Relaxed crystal structures

MgZrNb2O8 (P2), relaxed in r2SCAN:
{"group": "P2", "cell": {"a": 4.816, "b": 5.701, "c": 5.082, "beta": 91.4}, "sites": [["Mg", "1a", 0, 0.015, 0], ["Zr", "1b", 0, 0.3754, 0.5], ["Nb", "1c", 0.5, 0.5249, 0], ["Nb", "1d", 0.5, 0.8868, 0.5], ["O", "2e", 0.2328, 0.0826, 0.3422], ["O", "2e", 0.2389, 0.3144, 0.8414], ["O", "2e", 0.277, 0.5869, 0.3157], ["O", "2e", 0.2858, 0.8012, 0.8104]]}
